Relaxed structures from a DFT study of Zr on Ru's site at the basal ⟨a⟩ edge dislocation in Ru (P63/mmc)

They can include metastable forms and reference structures, such as a clean host or a free molecule. Learned potentials proposed many of the starting structures, and made any amorphous part.

The defect in the dipole's cell (Ru743Zr), relaxed in PBEsol with the first 501 atoms held:
744
Lattice="41.8698 0 0 0.0729 25.5336 2.3305 0 0 9.3219" pbc="T T T"
Ru 9.901 5.577 0.554
Ru 4.471 1.298 0.74
Ru 15.733 1.311 0.733
Ru 7.262 1.406 0.698
Ru 10.095 1.443 0.69
Ru 12.938 1.419 0.696
Ru 4.173 5.471 0.749
Ru 16.022 5.474 0.738
Ru 7.103 5.578 0.681
Ru 13.245 5.621 0.669
Ru 21.319 1.009 0.784
Ru 40.768 1.008 0.784
Ru 1.676 1.15 0.764
Ru 18.534 1.159 0.763
Ru 32.416 4.92 0.789
Ru 26.981 4.971 0.786
Ru 35.134 4.976 0.785
Ru 24.264 5.072 0.781
Ru 37.849 5.077 0.781
Ru 21.541 5.201 0.775
Ru 40.57 5.202 0.775
Ru 1.43 5.335 0.768
Ru 18.815 5.339 0.767
Ru 8.628 3.496 1.405
Ru 11.547 3.532 1.365
Ru 0.19 3.17 1.537
Ru 20.036 3.173 1.536
Ru 2.963 3.311 1.514
Ru 17.249 3.324 1.504
Ru 5.788 3.47 1.456
Ru 14.428 3.473 1.461
Ru 31.063 7.032 1.546
Ru 25.691 7.139 1.548
Ru 28.376 7.061 1.546
Ru 33.751 7.065 1.547
Ru 36.436 7.144 1.549
Ru 23.187 11.537 1.545
Ru 38.963 11.541 1.546
Ru 22.799 3.031 1.552
Ru 39.3 3.033 1.553
Ru 23.013 7.254 1.551
Ru 39.115 7.257 1.551
Ru 20.35 7.39 1.56
Ru 41.782 7.389 1.557
Ru 2.553 7.53 1.575
Ru 17.712 7.539 1.58
Ru 5.15 7.698 1.622
Ru 15.136 7.723 1.636
Ru 20.576 11.691 1.563
Ru 41.578 11.687 1.561
Ru 2.316 11.837 1.58
Ru 17.971 11.848 1.583
Ru 4.92 11.984 1.602
Ru 15.368 11.998 1.605
Ru 7.533 12.089 1.621
Ru 10.146 12.115 1.636
Ru 12.755 12.094 1.623
Ru 20.738 16.004 1.55
Ru 41.43 16 1.55
Ru 2.19 16.139 1.56
Ru 18.112 16.15 1.561
Ru 4.835 16.262 1.568
Ru 7.493 16.35 1.574
Ru 15.468 16.273 1.569
Ru 10.153 16.38 1.577
Ru 12.812 16.356 1.575
Ru 7.663 7.888 1.708
Ru 12.62 7.874 1.74
Ru 10.159 7.818 1.769
Ru 11.422 5.6 2.842
Ru 8.68 5.588 2.918
Ru 8.665 1.425 3.028
Ru 11.523 1.447 3.008
Ru 14.332 1.374 3.049
Ru 5.598 5.536 3.048
Ru 0.287 1.079 3.105
Ru 19.927 1.083 3.104
Ru 3.072 1.224 3.084
Ru 17.135 1.235 3.081
Ru 5.876 1.366 3.051
Ru 28.34 4.937 3.118
Ru 33.775 4.941 3.117
Ru 25.622 5.018 3.114
Ru 36.492 5.023 3.114
Ru 22.904 5.135 3.109
Ru 39.209 5.138 3.109
Ru 0.062 5.268 3.103
Ru 20.179 5.269 3.102
Ru 2.804 5.402 3.094
Ru 17.424 5.408 3.087
Ru 14.637 5.551 3.055
Ru 28.409 9.181 3.082
Ru 31.069 9.156 3.08
Ru 33.728 9.185 3.083
Ru 25.753 9.265 3.088
Ru 36.386 9.271 3.089
Ru 23.11 9.389 3.096
Ru 39.031 9.393 3.096
Ru 20.483 9.535 3.108
Ru 41.662 9.532 3.106
Ru 2.405 9.682 3.123
Ru 17.877 9.694 3.126
Ru 20.646 13.848 3.094
Ru 41.514 13.845 3.095
Ru 2.259 13.991 3.11
Ru 18.035 14.002 3.112
Ru 4.883 14.128 3.126
Ru 15.413 14.139 3.127
Ru 7.516 14.218 3.138
Ru 12.781 14.225 3.141
Ru 10.149 14.255 3.145
Ru 2.106 18.274 3.105
Ru 18.208 18.285 3.106
Ru 4.784 18.389 3.108
Ru 15.529 18.399 3.109
Ru 7.47 18.469 3.11
Ru 10.157 18.503 3.111
Ru 12.845 18.476 3.11
Ru 1.918 22.499 3.104
Ru 18.419 22.509 3.104
Ru 4.67 22.621 3.091
Ru 15.664 22.633 3.09
Ru 7.418 22.709 3.08
Ru 10.166 22.745 3.076
Ru 12.916 22.717 3.08
Ru 4.992 9.849 3.151
Ru 15.295 9.866 3.158
Ru 7.577 9.971 3.202
Ru 10.145 9.992 3.228
Ru 12.716 9.982 3.209
Ru 10.095 3.496 3.707
Ru 12.965 3.523 3.729
Ru 4.374 3.387 3.818
Ru 15.847 3.402 3.819
Ru 7.219 3.535 3.766
Ru 6.004 24.78 3.836
Ru 14.339 24.794 3.835
Ru 8.776 24.852 3.818
Ru 11.563 24.857 3.816
Ru 24.178 2.965 3.89
Ru 37.924 2.969 3.89
Ru 21.42 3.101 3.875
Ru 40.679 3.101 3.876
Ru 1.574 3.241 3.858
Ru 18.645 3.248 3.851
Ru 29.719 7.038 3.877
Ru 32.407 7.041 3.877
Ru 27.032 7.095 3.877
Ru 35.094 7.098 3.878
Ru 24.351 7.192 3.88
Ru 37.776 7.198 3.88
Ru 21.679 7.32 3.885
Ru 40.451 7.322 3.884
Ru 1.236 7.458 3.894
Ru 19.028 7.463 3.896
Ru 3.858 7.61 3.922
Ru 16.419 7.627 3.931
Ru 24.496 11.463 3.868
Ru 37.652 11.47 3.869
Ru 21.881 11.614 3.884
Ru 40.271 11.614 3.884
Ru 1.012 11.762 3.901
Ru 19.273 11.769 3.903
Ru 3.618 11.914 3.922
Ru 16.671 11.926 3.925
Ru 6.225 12.043 3.942
Ru 14.065 12.057 3.946
Ru 0.873 16.07 3.886
Ru 19.427 16.079 3.886
Ru 3.511 16.205 3.895
Ru 16.792 16.215 3.895
Ru 6.163 16.311 3.901
Ru 14.141 16.321 3.902
Ru 8.823 16.374 3.906
Ru 11.482 16.376 3.906
Ru 0.649 20.329 3.881
Ru 19.677 20.339 3.882
Ru 3.369 20.455 3.876
Ru 16.955 20.466 3.876
Ru 6.086 20.557 3.871
Ru 8.803 20.618 3.868
Ru 11.521 20.618 3.868
Ru 14.239 20.567 3.871
Ru 0.451 24.524 3.873
Ru 19.899 24.53 3.872
Ru 3.228 24.663 3.855
Ru 17.116 24.674 3.852
Ru 6.408 7.809 3.983
Ru 13.884 7.835 4.021
Ru 8.841 12.116 3.961
Ru 11.449 12.112 3.962
Ru 8.9 7.882 4.086
Ru 11.399 7.853 4.086
Ru 10.269 5.571 5.209
Ru 13.051 5.58 5.301
Ru 21.319 1.009 5.445
Ru 40.768 1.008 5.445
Ru 1.677 1.151 5.426
Ru 18.533 1.158 5.423
Ru 4.471 1.296 5.399
Ru 15.732 1.314 5.398
Ru 7.263 1.408 5.362
Ru 10.099 1.441 5.35
Ru 12.938 1.415 5.354
Ru 26.981 4.971 5.446
Ru 35.133 4.976 5.447
Ru 24.264 5.072 5.442
Ru 37.85 5.078 5.442
Ru 21.542 5.2 5.436
Ru 40.57 5.203 5.437
Ru 1.424 5.335 5.429
Ru 18.805 5.34 5.428
Ru 4.2 5.466 5.408
Ru 16.055 5.485 5.403
Ru 6.974 5.611 5.356
Ru 27.08 9.217 5.416
Ru 29.738 9.161 5.411
Ru 32.398 9.161 5.412
Ru 35.058 9.222 5.416
Ru 24.429 9.324 5.422
Ru 37.711 9.328 5.423
Ru 21.794 9.461 5.431
Ru 40.349 9.462 5.431
Ru 1.101 9.605 5.444
Ru 19.177 9.613 5.447
Ru 21.949 13.77 5.415
Ru 40.21 13.77 5.416
Ru 0.951 13.918 5.433
Ru 19.341 13.926 5.434
Ru 3.57 14.062 5.449
Ru 0.77 18.21 5.434
Ru 19.542 18.219 5.433
Ru 3.444 18.335 5.437
Ru 16.87 18.346 5.438
Ru 6.126 18.435 5.439
Ru 14.188 18.442 5.44
Ru 8.813 18.493 5.441
Ru 11.502 18.498 5.441
Ru 0.54 22.431 5.442
Ru 19.799 22.439 5.442
Ru 3.295 22.563 5.428
Ru 17.041 22.574 5.428
Ru 6.044 22.671 5.416
Ru 8.793 22.734 5.408
Ru 11.54 22.739 5.406
Ru 14.29 22.681 5.415
Ru 3.703 9.761 5.466
Ru 16.585 9.782 5.469
Ru 6.28 9.925 5.505
Ru 14.003 9.938 5.516
Ru 16.725 14.076 5.45
Ru 6.198 14.183 5.463
Ru 8.833 14.246 5.474
Ru 14.098 14.19 5.466
Ru 11.465 14.251 5.474
Ru 8.864 9.995 5.552
Ru 11.425 9.997 5.553
Ru 8.654 3.524 6.037
Ru 5.778 3.46 6.131
Ru 11.563 3.492 6.06
Ru 14.411 3.491 6.104
Ru 10.173 24.868 6.145
Ru 22.8 3.03 6.213
Ru 39.301 3.033 6.214
Ru 0.189 3.17 6.199
Ru 20.034 3.174 6.195
Ru 2.968 3.313 6.171
Ru 17.253 3.323 6.17
Ru 31.063 7.032 6.207
Ru 25.691 7.139 6.209
Ru 28.375 7.061 6.207
Ru 33.75 7.065 6.208
Ru 36.436 7.144 6.209
Ru 23.013 7.254 6.212
Ru 39.115 7.258 6.212
Ru 20.35 7.39 6.219
Ru 41.782 7.389 6.219
Ru 2.556 7.528 6.234
Ru 17.717 7.541 6.242
Ru 23.187 11.538 6.206
Ru 38.963 11.541 6.207
Ru 20.576 11.691 6.224
Ru 41.578 11.687 6.222
Ru 2.316 11.837 6.241
Ru 17.971 11.849 6.244
Ru 20.739 16.005 6.21
Ru 41.43 15.999 6.211
Ru 2.19 16.139 6.221
Ru 18.112 16.15 6.222
Ru 4.835 16.262 6.229
Ru 7.493 16.349 6.235
Ru 15.468 16.273 6.23
Ru 10.152 16.38 6.238
Ru 12.812 16.356 6.235
Ru 2.01 20.394 6.209
Ru 18.316 20.404 6.209
Ru 4.727 20.509 6.204
Ru 15.597 20.52 6.204
Ru 7.445 20.594 6.2
Ru 10.162 20.626 6.198
Ru 12.879 20.6 6.2
Ru 21.291 24.456 6.213
Ru 40.931 24.453 6.213
Ru 1.84 24.595 6.194
Ru 18.507 24.604 6.193
Ru 4.617 24.726 6.174
Ru 15.727 24.736 6.174
Ru 7.388 24.823 6.159
Ru 12.949 24.831 6.153
Ru 5.148 7.696 6.282
Ru 15.139 7.734 6.302
Ru 4.92 11.984 6.263
Ru 15.369 11.998 6.266
Ru 7.533 12.088 6.28
Ru 10.145 12.115 6.297
Ru 12.755 12.094 6.286
Ru 10.139 7.82 6.431
Ru 7.669 7.877 6.381
Ru 12.633 7.89 6.387
Ru 8.727 5.606 7.514
Ru 11.46 5.591 7.553
Ru 3.073 1.223 7.745
Ru 17.135 1.237 7.741
Ru 5.872 1.363 7.715
Ru 8.673 1.441 7.674
Ru 11.529 1.432 7.689
Ru 14.325 1.382 7.705
Ru 5.578 5.539 7.727
Ru 14.614 5.551 7.693
Ru 28.409 9.181 7.743
Ru 31.068 9.156 7.74
Ru 33.728 9.184 7.744
Ru 25.753 9.266 7.749
Ru 7.418 22.709 7.742
Ru 10.167 22.744 7.737
Ru 12.915 22.716 7.74
Ru 0.286 1.079 7.766
Ru 19.926 1.083 7.765
Ru 28.34 4.937 7.779
Ru 33.775 4.941 7.779
Ru 25.622 5.018 7.775
Ru 36.492 5.023 7.775
Ru 22.904 5.135 7.77
Ru 39.209 5.138 7.77
Ru 0.06 5.268 7.764
Ru 20.178 5.269 7.763
Ru 2.807 5.401 7.752
Ru 17.427 5.41 7.752
Ru 36.386 9.271 7.75
Ru 23.109 9.389 7.757
Ru 39.031 9.393 7.757
Ru 20.483 9.535 7.768
Ru 41.662 9.532 7.768
Ru 2.405 9.682 7.783
Ru 17.878 9.694 7.788
Ru 4.992 9.846 7.812
Ru 15.296 9.871 7.82
Ru 20.646 13.849 7.755
Ru 41.515 13.844 7.756
Ru 2.259 13.991 7.771
Ru 18.035 14.002 7.772
Ru 4.883 14.127 7.786
Ru 15.413 14.14 7.789
Ru 7.516 14.219 7.8
Ru 12.781 14.225 7.801
Ru 10.149 14.255 7.806
Ru 2.105 18.275 7.767
Ru 18.207 18.285 7.767
Ru 4.785 18.389 7.769
Ru 15.53 18.399 7.77
Ru 7.469 18.47 7.771
Ru 10.158 18.503 7.772
Ru 12.845 18.476 7.771
Ru 1.919 22.499 7.765
Ru 18.419 22.508 7.765
Ru 4.671 22.622 7.751
Ru 15.664 22.633 7.752
Ru 7.572 9.978 7.861
Ru 10.147 9.992 7.889
Ru 12.711 9.979 7.872
Ru 7.233 3.523 8.403
Ru 10.09 3.501 8.373
Ru 12.978 3.547 8.415
Ru 21.419 3.101 8.536
Ru 40.678 3.101 8.538
Ru 1.576 3.241 8.517
Ru 18.647 3.249 8.515
Ru 4.365 3.387 8.488
Ru 15.836 3.402 8.469
Ru 29.719 7.039 8.538
Ru 32.407 7.04 8.538
Ru 27.032 7.094 8.539
Ru 35.094 7.1 8.539
Ru 24.351 7.193 8.541
Ru 37.776 7.197 8.541
Ru 21.679 7.32 8.545
Ru 40.451 7.322 8.545
Ru 24.496 11.464 8.529
Ru 37.652 11.469 8.53
Ru 21.881 11.613 8.545
Ru 40.271 11.614 8.545
Ru 0.873 16.071 8.547
Ru 19.428 16.078 8.547
Ru 0.649 20.33 8.542
Ru 19.678 20.338 8.543
Ru 3.37 20.455 8.537
Ru 16.956 20.466 8.537
Ru 6.086 20.557 8.532
Ru 8.803 20.615 8.529
Ru 11.521 20.622 8.529
Ru 14.238 20.566 8.532
Ru 0.45 24.524 8.534
Ru 19.899 24.531 8.533
Ru 3.229 24.663 8.515
Ru 17.116 24.675 8.513
Ru 6.003 24.781 8.498
Ru 8.778 24.85 8.479
Ru 14.338 24.793 8.495
Ru 11.565 24.858 8.479
Ru 24.178 2.964 8.551
Ru 37.923 2.969 8.551
Ru 1.237 7.458 8.554
Ru 19.03 7.463 8.559
Ru 3.858 7.607 8.583
Ru 16.42 7.631 8.595
Ru 1.012 11.762 8.562
Ru 19.273 11.769 8.564
Ru 3.618 11.912 8.583
Ru 16.671 11.928 8.587
Ru 6.224 12.047 8.604
Ru 8.841 12.112 8.62
Ru 11.449 12.118 8.625
Ru 14.064 12.053 8.607
Ru 3.511 16.204 8.556
Ru 16.792 16.216 8.557
Ru 6.163 16.312 8.562
Ru 14.141 16.32 8.564
Ru 8.823 16.373 8.567
Ru 11.483 16.377 8.567
Ru 6.411 7.811 8.66
Ru 13.888 7.837 8.66
Ru 8.905 7.877 8.739
Ru 11.405 7.865 8.753
Ru 27.08 9.218 10.076
Ru 29.738 9.159 10.072
Ru 32.398 9.162 10.073
Ru 35.058 9.221 10.077
Ru 24.429 9.323 10.083
Ru 37.71 9.328 10.084
Ru 21.794 9.461 10.093
Ru 40.349 9.461 10.092
Ru 1.102 9.605 10.105
Ru 19.177 9.613 10.107
Ru 3.701 9.763 10.126
Ru 16.581 9.779 10.133
Ru 21.949 13.771 10.076
Ru 40.21 13.77 10.077
Ru 0.951 13.918 10.094
Ru 19.341 13.926 10.095
Ru 3.57 14.063 10.11
Ru 16.725 14.075 10.112
Ru 6.198 14.181 10.124
Ru 8.833 14.248 10.134
Ru 11.465 14.249 10.136
Ru 14.098 14.192 10.126
Ru 0.77 18.21 10.094
Ru 19.542 18.219 10.095
Ru 3.444 18.335 10.098
Ru 16.87 18.346 10.099
Ru 6.126 18.434 10.101
Ru 14.188 18.444 10.101
Ru 8.813 18.495 10.102
Ru 11.502 18.497 10.102
Ru 0.54 22.431 10.102
Ru 19.8 22.439 10.104
Ru 3.295 22.563 10.089
Ru 17.041 22.575 10.089
Ru 6.044 22.671 10.077
Ru 8.793 22.735 10.068
Ru 11.541 22.739 10.069
Ru 14.289 22.68 10.076
Ru 6.283 9.923 10.167
Ru 14.004 9.938 10.177
Ru 8.863 10.001 10.21
Ru 11.424 9.991 10.218
Ru 4.617 24.724 10.837
Ru 15.725 24.739 10.833
Ru 7.392 24.823 10.816
Ru 12.953 24.833 10.817
Ru 10.167 24.869 10.807
Ru 2.01 20.394 10.87
Ru 18.316 20.404 10.87
Ru 4.728 20.509 10.865
Ru 15.597 20.52 10.865
Ru 7.445 20.593 10.861
Ru 10.162 20.626 10.859
Ru 12.88 20.6 10.861
Ru 21.292 24.456 10.874
Ru 40.932 24.453 10.874
Ru 1.84 24.595 10.855
Ru 18.506 24.604 10.854
Ru 29.663 0.642 0.808
Ru 32.431 0.649 0.808
Ru 26.877 0.746 0.804
Ru 35.221 0.758 0.803
Ru 24.095 0.875 0.796
Ru 37.998 0.88 0.795
Ru 29.701 4.908 0.785
Ru 28.435 11.302 1.527
Ru 31.072 11.27 1.522
Ru 33.711 11.306 1.528
Ru 25.805 11.401 1.536
Ru 36.341 11.409 1.537
Ru 31.075 15.484 1.473
Ru 33.654 15.547 1.506
Ru 28.505 15.551 1.497
Ru 25.932 15.69 1.528
Ru 36.225 15.705 1.531
Ru 23.345 15.851 1.542
Ru 38.817 15.853 1.544
Ru 28.309 2.809 1.567
Ru 31.052 2.761 1.569
Ru 33.794 2.817 1.565
Ru 25.557 2.906 1.56
Ru 36.547 2.914 1.561
Ru 31.065 17.567 2.914
Ru 28.616 17.653 3.027
Ru 33.532 17.679 3.017
Ru 31.042 0.63 3.14
Ru 28.276 0.683 3.14
Ru 33.826 0.698 3.137
Ru 25.487 0.806 3.131
Ru 36.608 0.815 3.13
Ru 22.705 0.942 3.12
Ru 39.385 0.944 3.119
Ru 31.057 4.903 3.113
Ru 28.458 13.428 3.056
Ru 31.078 13.385 3.052
Ru 33.695 13.436 3.06
Ru 25.852 13.544 3.067
Ru 36.301 13.554 3.069
Ru 23.252 13.694 3.08
Ru 38.904 13.698 3.082
Ru 26.092 17.841 3.055
Ru 36.069 17.861 3.063
Ru 23.501 18.004 3.088
Ru 38.672 18.007 3.092
Ru 20.868 18.147 3.101
Ru 41.312 18.14 3.101
Ru 23.929 22.229 3.129
Ru 38.288 22.232 3.128
Ru 21.171 22.369 3.116
Ru 41.041 22.365 3.115
Ru 29.55 21.974 3.169
Ru 32.698 21.984 3.179
Ru 26.74 22.096 3.159
Ru 35.495 22.106 3.15
Ru 29.787 15.494 3.818
Ru 32.369 15.505 3.82
Ru 27.216 15.606 3.842
Ru 34.94 15.621 3.849
Ru 29.681 2.779 3.898
Ru 32.421 2.783 3.896
Ru 26.935 2.851 3.894
Ru 35.17 2.861 3.893
Ru 27.119 11.343 3.861
Ru 29.753 11.277 3.854
Ru 32.393 11.28 3.855
Ru 35.028 11.349 3.864
Ru 24.641 15.771 3.866
Ru 37.517 15.781 3.868
Ru 22.045 15.928 3.877
Ru 40.12 15.927 3.878
Ru 27.891 19.938 3.944
Ru 34.359 19.937 3.94
Ru 25.116 20.071 3.898
Ru 37.086 20.076 3.895
Ru 22.386 20.202 3.889
Ru 39.815 20.198 3.887
Ru 31.118 23.999 3.931
Ru 28.275 24.12 3.922
Ru 33.972 24.136 3.917
Ru 25.46 24.248 3.898
Ru 36.772 24.258 3.897
Ru 22.674 24.389 3.887
Ru 39.553 24.39 3.886
Zr 31.109 19.902 4.031
Ru 29.861 17.572 5.329
Ru 32.297 17.585 5.326
Ru 29.7 4.909 5.446
Ru 32.414 4.91 5.445
Ru 29.767 13.394 5.385
Ru 32.387 13.398 5.385
Ru 27.152 13.477 5.39
Ru 35 13.491 5.393
Ru 24.552 13.619 5.404
Ru 37.602 13.625 5.405
Ru 27.36 17.749 5.351
Ru 34.796 17.776 5.38
Ru 24.808 17.929 5.41
Ru 37.362 17.936 5.415
Ru 22.191 18.076 5.425
Ru 39.987 18.073 5.427
Ru 39.664 22.298 5.45
Ru 29.668 0.645 5.473
Ru 26.882 0.74 5.466
Ru 32.432 0.652 5.472
Ru 35.219 0.755 5.464
Ru 24.097 0.873 5.456
Ru 37.998 0.879 5.455
Ru 28.168 22.006 5.506
Ru 34.072 22.026 5.489
Ru 25.324 22.16 5.47
Ru 36.897 22.167 5.469
Ru 22.551 22.299 5.453
Ru 31.122 21.93 5.602
Ru 31.08 15.476 6.149
Ru 28.31 2.807 6.226
Ru 31.052 2.771 6.23
Ru 33.794 2.815 6.227
Ru 25.558 2.906 6.22
Ru 36.548 2.915 6.22
Ru 28.435 11.299 6.188
Ru 31.073 11.269 6.186
Ru 33.711 11.306 6.189
Ru 25.805 11.401 6.197
Ru 36.342 11.408 6.198
Ru 28.499 15.527 6.155
Ru 33.654 15.545 6.164
Ru 25.93 15.688 6.189
Ru 36.227 15.703 6.192
Ru 23.346 15.85 6.202
Ru 38.816 15.854 6.204
Ru 26.502 20.007 6.245
Ru 35.705 20.017 6.242
Ru 23.744 20.135 6.224
Ru 38.458 20.135 6.223
Ru 21.029 20.269 6.216
Ru 41.17 20.263 6.216
Ru 32.552 24.079 6.242
Ru 26.871 24.168 6.235
Ru 35.368 24.184 6.233
Ru 24.065 24.319 6.223
Ru 38.165 24.323 6.222
Ru 29.23 19.827 6.349
Ru 32.993 19.858 6.323
Ru 29.687 24.043 6.266
Ru 31.035 17.649 7.615
Ru 28.458 13.429 7.719
Ru 31.076 13.388 7.716
Ru 33.694 13.435 7.721
Ru 25.851 13.544 7.727
Ru 36.301 13.555 7.73
Ru 23.252 13.695 7.741
Ru 38.904 13.698 7.743
Ru 28.595 17.63 7.654
Ru 33.543 17.654 7.669
Ru 26.086 17.842 7.722
Ru 36.064 17.861 7.729
Ru 23.501 18.005 7.749
Ru 31.048 0.635 7.801
Ru 28.272 0.683 7.794
Ru 33.822 0.699 7.8
Ru 25.487 0.807 7.79
Ru 36.609 0.819 7.788
Ru 22.705 0.943 7.781
Ru 39.385 0.944 7.78
Ru 31.057 4.901 7.776
Ru 38.672 18.006 7.751
Ru 20.868 18.146 7.761
Ru 41.313 18.14 7.762
Ru 32.663 21.969 7.835
Ru 26.729 22.091 7.814
Ru 35.498 22.102 7.814
Ru 23.936 22.228 7.792
Ru 38.285 22.233 7.787
Ru 21.169 22.37 7.776
Ru 41.041 22.365 7.776
Ru 29.658 21.876 7.884
Ru 27.119 11.345 8.523
Ru 29.753 11.278 8.517
Ru 32.392 11.28 8.517
Ru 35.027 11.353 8.524
Ru 29.79 15.506 8.471
Ru 32.36 15.512 8.475
Ru 27.21 15.599 8.511
Ru 34.938 15.622 8.513
Ru 24.641 15.771 8.525
Ru 37.518 15.78 8.528
Ru 22.044 15.928 8.539
Ru 40.12 15.927 8.539
Ru 22.382 20.202 8.549
Ru 39.812 20.199 8.548
Ru 22.674 24.389 8.547
Ru 39.552 24.39 8.547
Ru 29.681 2.779 8.558
Ru 32.422 2.785 8.56
Ru 26.935 2.853 8.553
Ru 35.17 2.862 8.553
Ru 27.855 19.925 8.606
Ru 34.279 19.969 8.601
Ru 25.125 20.073 8.561
Ru 37.098 20.073 8.559
Ru 31.124 24.01 8.597
Ru 28.296 24.087 8.569
Ru 33.964 24.123 8.571
Ru 25.462 24.247 8.56
Ru 36.772 24.257 8.558
Ru 31.506 19.859 8.705
Ru 29.867 17.623 9.934
Ru 29.765 13.4 10.043
Ru 32.387 13.407 10.045
Ru 32.287 17.61 9.973
Ru 27.354 17.749 10.035
Ru 34.798 17.769 10.035
Ru 27.155 13.482 10.056
Ru 34.999 13.489 10.055
Ru 24.552 13.618 10.064
Ru 37.602 13.626 10.067
Ru 24.809 17.928 10.068
Ru 37.362 17.938 10.074
Ru 22.189 18.076 10.086
Ru 39.987 18.073 10.089
Ru 25.327 22.163 10.135
Ru 36.895 22.166 10.128
Ru 22.55 22.299 10.113
Ru 39.665 22.299 10.111
Ru 28.148 22.014 10.158
Ru 34.085 22.053 10.163
Ru 31.119 21.861 10.254
Ru 29.224 19.827 10.934
Ru 32.986 19.859 10.925
Ru 26.502 20.01 10.913
Ru 35.703 20.017 10.897
Ru 23.741 20.135 10.884
Ru 38.46 20.136 10.884
Ru 21.029 20.269 10.877
Ru 41.17 20.262 10.876
Ru 29.707 24.055 10.898
Ru 32.523 24.053 10.902
Ru 26.864 24.178 10.895
Ru 35.376 24.196 10.896
Ru 24.066 24.319 10.884
Ru 38.162 24.324 10.882
